Relaxed structures: Fm-3m RbI(110) on F-43m GaN(110)

3 cells of RbI(110) on 8 of GaN(110), with [1-1-2] along [001]; the film is strained by +0.4% and +0.4% in the plane and −0.2% along its normal. The learned potential PET-MAD placed the film on the substrate, for up to three pairs of terminations. DFT then relaxed up to 6 Å on each side of the interface, with the rest of the substrate held and the rest of the film rigid, and the same atoms of each slab alone.

The strained slab of Fm-3m RbI(110) alone (21 I and 21 Rb atoms), relaxed in r2SCAN+rVV10:
42
Lattice="0 8.993 0 -12.7181 0 0 0 0 28.8" pbc="T T F"
I -5.34 2.141 6.682
I -9.584 5.129 6.693
I -1.101 8.133 6.682
Rb -11.697 2.129 6.768
Rb -3.221 5.13 6.76
Rb -7.459 8.128 6.765
I -9.581 0.631 9.212
Rb -3.217 0.629 9.192
Rb -7.457 3.621 9.21
I -1.103 3.63 9.209
Rb -11.699 6.623 9.195
I -5.344 6.629 9.207
Rb -11.708 2.119 11.825
I -5.349 2.119 11.825
I -9.588 5.117 11.825
Rb -3.229 5.117 11.825
Rb -7.468 8.114 11.825
I -1.109 8.114 11.825
I -9.588 0.62 14.405
Rb -3.229 0.62 14.405
Rb -7.468 3.618 14.405
I -1.109 3.618 14.405
Rb -11.708 6.615 14.405
I -5.349 6.615 14.405
Rb -11.708 2.119 16.985
I -5.349 2.119 16.985
I -9.588 5.117 16.985
Rb -3.229 5.117 16.985
Rb -7.468 8.114 16.985
I -1.109 8.114 16.985
I -9.583 0.632 19.61
Rb -3.221 0.629 19.602
Rb -7.46 3.627 19.602
I -1.104 3.629 19.61
Rb -11.699 6.625 19.602
I -5.343 6.627 19.61
Rb -11.704 2.123 22.043
Rb -3.225 5.121 22.043
Rb -7.464 8.118 22.043
I -5.348 2.13 22.118
I -9.587 5.128 22.118
I -1.109 8.126 22.118
